Relaxed structures: I4/mmm In(001) on I-43d Cu15Si4(110)

12 cells of In(001) on 2 of Cu15Si4(110), with [1-10] along [001]; the film is strained by +2.5% and −3.3% in the plane and +0.9% along its normal. The learned potential PET-MAD placed the film on the substrate, for up to three pairs of terminations. DFT then relaxed up to 6 Å on each side of the interface, with the rest of the substrate held and the rest of the film rigid, and the same atoms of each slab alone.

The interface (Cu120In60Si32), relaxed in r2SCAN+rVV10:
212
Lattice="5.5376 7.8314 0 -11.0753 7.8314 0 0 0 38.4" pbc="T T F"
Cu -0.664 4.23 7.307
Cu -7.582 11.169 7.325
Cu 0.725 11.169 7.325
Cu -3.433 12.062 7.307
Cu -2.448 6.022 7.422
Cu -5.217 13.853 7.422
Si -5.842 9.532 7.488
Si 2.465 9.532 7.488
Cu -4.186 7.811 7.582
Cu 4.12 7.811 7.582
Cu -6.636 4.991 7.776
Cu 1.67 4.991 7.776
Si 1.158 2.661 7.993
Si -8.544 6.532 7.982
Si -0.237 6.532 7.982
Si -1.611 10.492 7.993
Cu -8.043 8.97 8.336
Cu 0.263 8.97 8.336
Si -4.488 5.537 8.512
Si 3.819 5.537 8.512
Cu -2.792 3.85 8.627
Cu -6.318 7.308 8.648
Cu 1.989 7.308 8.648
Cu -5.561 11.682 8.627
Cu -1.037 2.136 8.722
Cu -3.806 9.967 8.722
Cu -10.287 8.19 8.788
Cu -1.98 8.19 8.788
Cu 0.058 4.537 9.557
Cu -8.261 11.211 9.64
Cu 0.045 11.211 9.64
Cu -2.71 12.368 9.557
Cu -2.07 5.919 9.838
Cu -4.839 13.751 9.838
Cu -5.995 9.599 9.908
Cu 2.312 9.599 9.908
Cu -4.151 7.436 10.021
Cu 4.155 7.436 10.021
Cu -8.223 6.935 10.329
Cu 0.084 6.935 10.329
Cu 0.667 2.36 10.501
Cu -6.062 5.622 10.514
Cu 2.245 5.622 10.514
Cu -2.102 10.192 10.501
Si -1.666 3.558 10.838
Si -4.435 11.389 10.838
Cu -3.83 4.653 10.914
Cu -6.599 12.485 10.914
Cu -8.23 9.24 11.137
Cu 0.077 9.24 11.137
Si -10.345 7.844 11.356
Si -6.201 7.818 11.426
Si -2.039 7.844 11.356
Si 2.106 7.818 11.426
Cu -1.308 1.373 11.758
Cu -4.077 9.204 11.758
Si 2.524 3.59 12.025
Cu 0.366 4.573 11.957
Si -0.245 11.422 12.025
Cu -2.403 12.404 11.957
Cu -3.453 2.463 12.247
Cu -6.222 10.294 12.247
Cu -1.873 5.589 12.282
Cu -4.642 13.421 12.282
Cu -4.076 6.846 12.418
Cu 4.231 6.846 12.418
Cu -8.229 7.436 12.758
Cu 0.078 7.436 12.758
Cu 0.891 1.85 12.919
Cu -1.878 9.681 12.919
Cu -6.23 5.873 13.088
Cu 2.077 5.874 13.088
Cu -1.322 3.414 13.256
Cu -4.091 11.246 13.256
Cu -4.09 4.51 13.417
Cu -6.859 12.341 13.417
Cu -6.031 8.229 13.757
Cu 2.275 8.229 13.757
Cu -10.383 7.342 13.935
Cu -2.077 7.342 13.935
Cu -7.953 9.88 13.944
Cu 0.353 9.88 13.944
Si -0.245 5.527 14.183
Si -3.014 13.359 14.183
Cu 1.447 3.823 14.285
Cu -1.322 11.654 14.285
Cu -1.031 1.186 14.442
Cu -3.8 9.018 14.442
Si -3.006 2.657 14.791
Si -4.417 6.554 14.767
Si 3.907 6.559 14.77
Si -5.773 10.482 14.79
Cu -2.414 5.118 15.118
Cu -5.183 12.918 15.131
Cu -8.262 7.698 15.293
Cu 0.071 7.73 15.269
Si -9.931 9.426 15.36
Si -1.635 9.447 15.368
Cu 1.714 5.927 15.633
Cu -0.703 3.461 15.658
Cu -6.58 5.932 15.656
Cu -3.467 11.256 15.67
Cu -4.617 4.316 15.831
Cu -7.412 12.115 15.801
Cu -5.446 8.416 16.146
Cu 2.824 8.41 16.125
Cu -2.763 7.347 16.282
Cu -5.433 15.122 16.305
Cu -7.592 9.765 16.408
Cu 0.705 9.792 16.429
Cu -0.527 5.809 16.689
Cu -3.287 13.571 16.692
Cu 1.481 3.458 16.798
Cu -1.294 11.337 16.799
Cu -2.691 2.859 17.208
Cu 3.506 6.324 17.226
Cu -5.461 10.741 17.193
Cu -0.48 1.656 17.276
Cu -4.849 6.347 17.334
Cu -3.22 9.521 17.374
Si -7.142 7.487 17.559
Si 1.157 7.465 17.551
Cu -0.991 8.445 17.552
Cu -9.309 8.501 17.638
Cu -2.715 5.246 17.794
Cu -5.473 13.079 17.964
Si -4.799 3.916 18.184
Si -0.641 3.888 18.193
Si -7.572 11.8 18.183
Si -3.404 11.746 18.309
Cu 1.424 5.281 18.433
Cu -6.855 5.312 18.469
Cu 3.109 8.448 18.629
Si -2.948 7.488 18.718
Cu -5.17 8.477 18.683
Si -5.736 15.372 18.718
Cu -7.378 9.551 18.869
Cu 0.932 9.536 18.952
Cu -3.534 14.166 19.068
Cu 1.502 2.925 19.193
Cu -0.864 6.172 19.151
Cu -1.249 10.778 19.201
Cu -2.746 3.469 19.592
Cu 3.578 6.059 19.594
Cu -5.51 11.115 19.62
Cu -4.412 5.769 19.689
Cu -0.663 1.859 19.786
Cu -3.377 9.739 19.857
Cu 1.273 7.238 19.982
Cu -7.048 7.402 20.024
Cu -1.128 8.444 19.956
Cu -9.488 8.499 20.17
In -0.386 4.094 21.114
In -5.345 13.555 21.073
In -6.659 5.068 21.164
In 2.487 9.19 21.291
In -7.696 10.296 21.334
In -4.613 7.799 21.384
In 2.337 5.393 21.756
In -3.466 4.578 21.885
In -1.409 10.11 21.88
In -0.656 6.966 21.967
In -4.458 10.833 22.062
In -0.061 1.056 22.293
In -8.49 7.293 22.349
In 4.342 6.642 23.934
In 0.733 9.644 23.907
In 1.353 3.154 24.025
In -6.139 8.145 24.036
In -5.559 4.954 24.112
In -6.584 11.36 24.097
In -3.269 12.712 24.132
In -1.843 2.636 24.188
In -2.288 5.903 24.262
In 1.122 6.509 24.293
In -2.867 9.066 24.262
In 0.012 1.349 26.493
In -3.679 3.96 26.493
In -0.449 4.612 26.493
In 2.781 5.265 26.493
In -7.371 6.57 26.493
In -4.141 7.223 26.493
In -0.911 7.876 26.493
In 2.32 8.528 26.493
In -7.833 9.833 26.493
In -4.602 10.486 26.493
In -1.372 11.139 26.493
In -5.064 13.749 26.493
In -1.833 2.647 28.84
In 1.398 3.3 28.84
In -5.524 5.258 28.84
In -2.294 5.91 28.84
In 0.936 6.563 28.84
In 4.166 7.216 28.84
In -9.216 7.868 28.84
In -5.986 8.521 28.84
In -2.756 9.173 28.84
In 0.475 9.826 28.84
In -6.447 11.784 28.84
In -3.217 12.436 28.84
In 0.014 1.348 31.216
In -3.677 3.958 31.216
In -0.447 4.611 31.216
In 2.783 5.263 31.216
In -7.369 6.568 31.216
In -4.139 7.221 31.216
In -0.909 7.874 31.216
In 2.322 8.526 31.216
In -7.831 9.832 31.216
In -4.6 10.484 31.216
In -1.37 11.137 31.216
In -5.062 13.747 31.216

The strained slab of I4/mmm In(001) alone (In60), relaxed in r2SCAN+rVV10:
60
Lattice="5.5376 7.8314 0 -11.0753 7.8314 0 0 0 23.04" pbc="T T F"
In -0.042 1.129 6.797
In -3.734 3.74 6.797
In -0.503 4.392 6.797
In 2.727 5.045 6.797
In -7.425 6.35 6.797
In -4.195 7.003 6.797
In -0.965 7.655 6.797
In 2.266 8.308 6.797
In -7.887 9.613 6.797
In -4.656 10.266 6.797
In -1.426 10.918 6.797
In -5.118 13.529 6.797
In -1.888 2.431 9.173
In 1.342 3.084 9.173
In -5.58 5.042 9.173
In -2.349 5.694 9.173
In 0.881 6.347 9.173
In 4.111 7 9.173
In -9.271 7.652 9.173
In -6.041 8.305 9.173
In -2.811 8.957 9.173
In 0.419 9.61 9.173
In -6.503 11.568 9.173
In -3.272 12.22 9.173
In -0.042 1.129 11.52
In -3.734 3.739 11.52
In -0.504 4.392 11.52
In 2.727 5.044 11.52
In -7.426 6.35 11.52
In -4.195 7.002 11.52
In -0.965 7.655 11.52
In 2.265 8.307 11.52
In -7.887 9.613 11.52
In -4.657 10.265 11.52
In -1.427 10.918 11.52
In -5.118 13.528 11.52
In -1.887 2.426 13.868
In 1.343 3.079 13.868
In -5.579 5.037 13.868
In -2.349 5.69 13.868
In 0.882 6.342 13.868
In 4.112 6.995 13.868
In -9.271 7.647 13.868
In -6.04 8.3 13.868
In -2.81 8.953 13.868
In 0.42 9.605 13.868
In -6.502 11.563 13.868
In -3.272 12.216 13.868
In -0.04 1.127 16.243
In -3.732 3.737 16.243
In -0.502 4.39 16.243
In 2.729 5.043 16.243
In -7.424 6.348 16.243
In -4.193 7 16.243
In -0.963 7.653 16.243
In 2.267 8.306 16.243
In -7.885 9.611 16.243
In -4.655 10.264 16.243
In -1.424 10.916 16.243
In -5.116 13.527 16.243

The interface (Cu120In60Si32), relaxed in r2SCAN+rVV10:
212
Lattice="5.5376 7.8314 0 -11.0753 7.8314 0 0 0 38.4" pbc="T T F"
Cu -4.704 5.786 7.188
Cu 3.603 5.786 7.188
Cu -6.608 7.409 7.521
Cu 1.699 7.409 7.521
Cu -0.87 2.219 7.566
Cu -3.639 10.05 7.566
Cu -10.091 8.397 7.665
Cu -1.784 8.397 7.665
Cu -0.378 4.572 7.792
Cu -3.147 12.404 7.792
Cu -2.391 6.05 8.044
Cu -5.16 13.881 8.044
Cu -4.684 3.475 8.139
Cu -7.453 11.307 8.139
Si -5.808 9.527 8.256
Si 2.498 9.527 8.256
Cu -4.138 7.779 8.375
Cu 4.169 7.779 8.375
Si 1.172 2.807 8.577
Si -1.597 10.639 8.577
Cu -6.503 5.218 8.694
Cu 1.803 5.218 8.694
Si -8.546 6.702 8.761
Si -0.24 6.702 8.761
Cu -8.044 9.082 8.966
Cu 0.262 9.082 8.966
Cu -2.407 3.842 9.116
Cu -5.175 11.674 9.116
Si -4.27 5.47 9.498
Si -7.039 13.301 9.498
Cu -6.243 7.584 9.876
Cu 2.064 7.584 9.876
Cu -1.113 1.888 9.962
Cu -10.111 8.273 10.034
Cu -1.804 8.273 10.034
Cu -3.882 9.719 9.962
Cu 0.042 4.465 10.206
Cu -2.727 12.297 10.206
Cu -8.42 11.269 10.389
Cu -0.114 11.269 10.389
Cu -2.055 5.83 10.57
Cu -4.824 13.661 10.57
Cu -6.218 9.956 10.657
Cu 2.089 9.956 10.657
Cu -4.026 7.357 10.899
Cu 4.281 7.357 10.899
Cu -8.236 6.832 11.177
Cu 0.071 6.832 11.177
Cu 0.669 2.473 11.444
Cu -6.019 5.644 11.387
Cu 2.288 5.644 11.387
Cu -2.1 10.304 11.444
Si -1.637 3.586 11.663
Cu -3.826 4.573 11.738
Si -4.405 11.418 11.663
Cu -6.595 12.404 11.738
Cu -8.251 9.208 11.876
Cu 0.056 9.208 11.876
Si -10.337 7.826 12.3
Si -2.031 7.826 12.3
Si -6.185 7.894 12.257
Si 2.122 7.894 12.257
Cu -1.307 1.381 12.577
Cu -4.076 9.212 12.577
Cu 0.353 4.597 12.735
Cu -2.416 12.428 12.735
Si 2.524 3.569 12.836
Si -0.245 11.401 12.836
Cu -3.461 2.447 13.084
Cu -1.878 5.584 13.075
Cu -6.23 10.279 13.084
Cu -4.647 13.416 13.075
Cu -4.076 6.846 13.262
Cu 4.231 6.846 13.262
Cu -8.229 7.436 13.603
Cu 0.078 7.436 13.603
Cu 0.891 1.85 13.763
Cu -1.878 9.681 13.763
Cu -6.23 5.873 13.932
Cu 2.077 5.874 13.932
Cu -1.322 3.414 14.101
Cu -4.091 11.246 14.101
Cu -4.09 4.51 14.261
Cu -6.859 12.341 14.261
Cu -6.031 8.229 14.602
Cu 2.275 8.229 14.602
Cu -2.066 7.336 14.786
Cu -7.951 9.872 14.768
Cu 0.356 9.878 14.772
Cu -4.834 15.163 14.786
Si -0.233 5.528 15.034
Si -2.999 13.36 15.042
Cu 1.465 3.824 15.124
Cu -1.305 11.658 15.133
Cu -1.026 1.185 15.274
Cu -3.797 9.016 15.29
Si -3.014 2.637 15.62
Si -4.422 6.545 15.621
Si 3.887 6.545 15.611
Si -5.782 10.472 15.619
Cu -2.405 5.083 15.958
Cu -5.172 12.923 15.97
Cu -8.224 7.731 16.128
Cu 0.089 7.739 16.114
Si -9.927 9.441 16.208
Si -1.611 9.449 16.208
Cu -0.655 3.449 16.46
Cu -6.576 5.936 16.51
Cu 1.737 5.939 16.491
Cu -3.433 11.279 16.478
Cu -7.405 12.161 16.648
Cu -4.631 4.325 16.667
Cu -5.466 8.373 16.988
Cu 2.863 8.364 16.98
Cu -2.745 7.32 17.117
Cu -5.537 15.171 17.12
Cu -7.625 9.787 17.291
Cu 0.73 9.789 17.314
Cu -0.535 5.808 17.518
Cu -3.303 13.645 17.538
Cu 1.479 3.503 17.658
Cu -1.294 11.326 17.674
Cu -2.664 2.93 17.925
Cu -5.447 10.727 17.941
Cu -0.465 1.706 18.187
Cu -3.238 9.523 18.181
Cu -4.908 6.328 18.308
Cu 3.383 6.317 18.341
Si 1.134 7.45 18.399
Si -7.165 7.491 18.439
Cu -1.01 8.52 18.449
Cu -9.348 8.467 18.507
Cu -5.517 13.083 18.64
Cu -2.741 5.269 18.689
Si -4.818 3.931 19.013
Si -0.708 3.939 19.009
Si -7.598 11.78 18.977
Si -3.479 11.76 19.025
Cu 1.365 5.228 19.447
Cu -6.948 5.31 19.383
Si -2.996 7.528 19.488
Si 5.247 7.49 19.502
Cu -5.172 8.596 19.52
Cu 3.085 8.564 19.462
Cu -7.467 9.542 19.786
Cu -0.802 6.453 19.88
Cu 0.85 9.493 19.88
Cu -3.649 14.213 19.915
Cu 1.213 2.754 19.979
Cu -1.326 10.741 20.037
Cu -2.736 3.28 20.3
Cu -5.638 11.186 20.323
In -4.786 6.26 21.202
In 1.596 7.2 21.375
In -1.257 8.493 21.529
In -1.091 1.551 21.587
In -9.176 8.543 21.581
In -3.412 10.562 21.65
In 2.645 4.182 21.775
In -5.567 13.422 21.784
In -1.081 4.741 21.871
In -7.697 5.687 22.017
In -6.07 9.145 22.044
In 0.926 10.97 22.152
In 3.368 6.686 23.882
In -3.195 5.46 24.003
In -3.504 8.536 24.042
In 0.69 2.592 24.062
In -10.048 7.232 24.217
In -2.555 2.03 24.291
In 0.298 5.746 24.332
In -0.216 8.884 24.297
In -7.143 11.05 24.344
In -4.001 11.853 24.289
In -0.742 12.169 24.338
In -6.76 7.578 24.377
In -0.705 0.515 26.602
In -4.397 3.126 26.602
In -1.167 3.779 26.602
In 2.064 4.431 26.602
In -8.089 5.736 26.602
In -4.858 6.389 26.602
In -1.628 7.042 26.602
In 1.602 7.694 26.602
In -8.55 8.999 26.602
In -5.32 9.652 26.602
In -2.09 10.305 26.602
In -5.781 12.915 26.602
In -2.55 1.813 28.949
In 0.68 2.466 28.949
In -6.242 4.424 28.949
In -3.012 5.077 28.949
In 0.219 5.729 28.949
In 3.449 6.382 28.949
In -9.934 7.034 28.949
In -6.703 7.687 28.949
In -3.473 8.339 28.949
In -0.243 8.992 28.949
In -7.165 10.95 28.949
In -3.935 11.603 28.949
In -0.703 0.514 31.325
In -4.395 3.124 31.325
In -1.165 3.777 31.325
In 2.066 4.429 31.325
In -8.087 5.735 31.325
In -4.856 6.387 31.325
In -1.626 7.04 31.325
In 1.604 7.693 31.325
In -8.548 8.998 31.325
In -5.318 9.65 31.325
In -2.088 10.303 31.325
In -5.779 12.914 31.325

The interface (Cu120In60Si32), relaxed in r2SCAN+rVV10:
212
Lattice="5.5376 7.8314 0 -11.0753 7.8314 0 0 0 38.4" pbc="T T F"
Cu -2.681 3.767 7.157
Cu -5.45 11.598 7.157
Cu -4.57 5.612 7.309
Cu 3.736 5.612 7.309
Cu -0.811 2.085 7.482
Cu -3.58 9.917 7.482
Cu -6.491 7.349 7.605
Cu 1.815 7.349 7.605
Cu -9.991 8.327 7.748
Cu -1.685 8.327 7.748
Cu -0.474 4.416 7.965
Cu -3.243 12.248 7.965
Cu -7.617 11.151 8.148
Cu 0.689 11.151 8.148
Cu -2.357 6.002 8.235
Cu -5.125 13.833 8.235
Si -5.776 9.529 8.343
Si 2.531 9.529 8.343
Cu -4.107 7.748 8.475
Cu 4.199 7.748 8.475
Cu -6.535 5.087 8.712
Cu 1.771 5.087 8.712
Si 1.13 2.696 8.79
Si -1.639 10.528 8.79
Si -8.48 6.614 8.856
Si -0.173 6.614 8.856
Cu -7.972 8.968 9.168
Cu 0.334 8.968 9.168
Cu -2.689 3.855 9.603
Cu -5.458 11.686 9.603
Si -4.388 5.54 9.662
Si 3.919 5.54 9.662
Cu -1.042 2.027 9.943
Cu -6.228 7.365 9.944
Cu 2.078 7.365 9.944
Cu -3.81 9.858 9.943
Cu -10.148 8.281 10.101
Cu -1.841 8.281 10.101
Cu 0.029 4.519 10.357
Cu -2.74 12.35 10.357
Cu -8.278 11.213 10.49
Cu 0.029 11.213 10.49
Cu -2.09 5.903 10.742
Cu -4.859 13.735 10.742
Cu -6.088 9.688 10.826
Cu 2.218 9.688 10.826
Cu -4.061 7.452 11.022
Cu 4.245 7.452 11.022
Cu -8.24 6.872 11.288
Cu 0.067 6.873 11.288
Cu 0.705 2.487 11.539
Cu -6.055 5.554 11.542
Cu 2.251 5.554 11.542
Cu -2.064 10.319 11.539
Si -1.627 3.577 11.817
Si -4.396 11.408 11.817
Cu -3.817 4.579 11.892
Cu -6.586 12.411 11.892
Cu -8.239 9.214 12.039
Cu 0.068 9.214 12.039
Si -10.341 7.831 12.376
Si -6.187 7.831 12.376
Si -2.034 7.831 12.376
Si 2.119 7.831 12.376
Cu -1.307 1.381 12.716
Cu -4.076 9.212 12.716
Cu 0.353 4.597 12.874
Cu -2.416 12.428 12.874
Si 2.524 3.569 12.976
Si -0.245 11.401 12.976
Cu -3.461 2.447 13.224
Cu -1.878 5.584 13.214
Cu -6.23 10.279 13.224
Cu -4.647 13.416 13.214
Cu -4.076 6.846 13.402
Cu 4.231 6.846 13.402
Cu -8.229 7.436 13.742
Cu 0.078 7.436 13.742
Cu 0.891 1.85 13.903
Cu -1.878 9.681 13.903
Cu -6.23 5.873 14.071
Cu 2.077 5.874 14.071
Cu -1.322 3.414 14.24
Cu -4.091 11.246 14.24
Cu -4.09 4.51 14.401
Cu -6.859 12.341 14.401
Cu 2.274 8.227 14.75
Cu -6.042 8.23 14.76
Cu -10.375 7.359 14.893
Cu -2.079 7.353 14.898
Cu -7.945 9.902 14.92
Cu 0.357 9.891 14.904
Cu 1.428 3.828 15.238
Si -0.24 5.528 15.157
Si -2.994 13.369 15.164
Cu -1.334 11.659 15.264
Cu -1.033 1.189 15.409
Cu -3.81 9.016 15.407
Si -4.408 6.556 15.746
Si 3.905 6.554 15.742
Si -3.013 2.641 15.815
Si -5.776 10.479 15.821
Cu -2.401 5.104 16.06
Cu -5.158 12.944 16.052
Cu -8.23 7.746 16.248
Cu 0.065 7.737 16.24
Si 1.141 1.618 16.349
Si -1.635 9.438 16.343
Cu -0.739 3.4 16.635
Cu -6.546 5.975 16.636
Cu 1.76 5.975 16.588
Cu -3.512 11.229 16.64
Cu -4.625 4.337 16.787
Cu -7.358 12.166 16.812
Cu -2.751 7.345 17.242
Cu -5.416 8.406 17.173
Cu 2.887 8.377 17.152
Cu -5.524 15.181 17.232
Cu -7.621 9.8 17.424
Cu 0.697 9.792 17.405
Cu -0.493 5.765 17.595
Cu -3.285 13.635 17.614
Cu 1.468 3.582 17.697
Cu -1.315 11.347 17.742
Cu -2.705 2.81 18.271
Cu -5.479 10.652 18.336
Cu -0.434 1.682 18.386
Cu 3.386 6.3 18.443
Cu -3.226 9.516 18.413
Cu -4.862 6.316 18.466
Si -7.159 7.479 18.547
Si 1.135 7.457 18.524
Cu -9.319 8.428 18.628
Cu -1.009 8.479 18.597
Cu -2.719 5.187 18.7
Cu -5.522 13.045 18.677
Si -4.856 3.927 19.105
Si -0.644 3.927 19.122
Si -3.459 11.769 19.108
Si -7.62 11.776 19.165
Cu -6.966 5.301 19.44
Cu 1.389 5.255 19.539
Si -2.959 7.42 19.623
Si -5.791 15.277 19.613
Cu -5.164 8.449 19.739
Cu 3.123 8.456 19.694
Cu -0.814 6.346 19.938
Cu -7.38 9.53 19.873
Cu 0.905 9.542 19.906
Cu 1.408 2.763 19.975
Cu -3.707 14.134 20.012
Cu -1.355 10.709 20.084
In -2.513 3.087 21.084
In -5.282 6.151 21.352
In -5.948 12.584 21.395
In 1.212 7.269 21.486
In -3.238 9.569 21.49
In -9.275 8.524 21.622
In -2.633 12.781 21.954
In 0.879 4.119 22.088
In -2.217 6.197 22.13
In 4.164 8.066 22.134
In -6.163 9.222 22.157
In -0.119 9.947 22.31
In -3.856 4.247 23.856
In 2.716 5.842 23.961
In -7.708 7.246 24.147
In -4.607 11.058 24.134
In -0.003 1.899 24.24
In -4.52 7.551 24.229
In -5.203 14.182 24.194
In -1.438 8.257 24.302
In -7.911 10.586 24.275
In 2.145 9.005 24.384
In -0.629 5.089 24.484
In -1.431 11.783 24.455
In -1.96 3.243 26.642
In 1.271 3.895 26.642
In -5.651 5.853 26.642
In -2.421 6.506 26.642
In 0.809 7.158 26.642
In 4.04 7.811 26.642
In -9.343 8.464 26.642
In -6.113 9.116 26.642
In -2.882 9.769 26.642
In 0.348 10.421 26.642
In -6.574 12.379 26.642
In -3.344 13.032 26.642
In -0.113 1.93 28.989
In -3.805 4.541 28.989
In -0.574 5.193 28.989
In 2.656 5.846 28.989
In -7.496 7.151 28.989
In -4.266 7.804 28.989
In -1.036 8.456 28.989
In 2.195 9.109 28.989
In -7.958 10.414 28.989
In -4.728 11.067 28.989
In -1.497 11.719 28.989
In -5.189 14.33 28.989
In -1.957 3.241 31.365
In 1.273 3.894 31.365
In -5.649 5.851 31.365
In -2.419 6.504 31.365
In 0.811 7.157 31.365
In 4.042 7.809 31.365
In -9.341 8.462 31.365
In -6.111 9.114 31.365
In -2.88 9.767 31.365
In 0.35 10.42 31.365
In -6.572 12.378 31.365
In -3.342 13.03 31.365
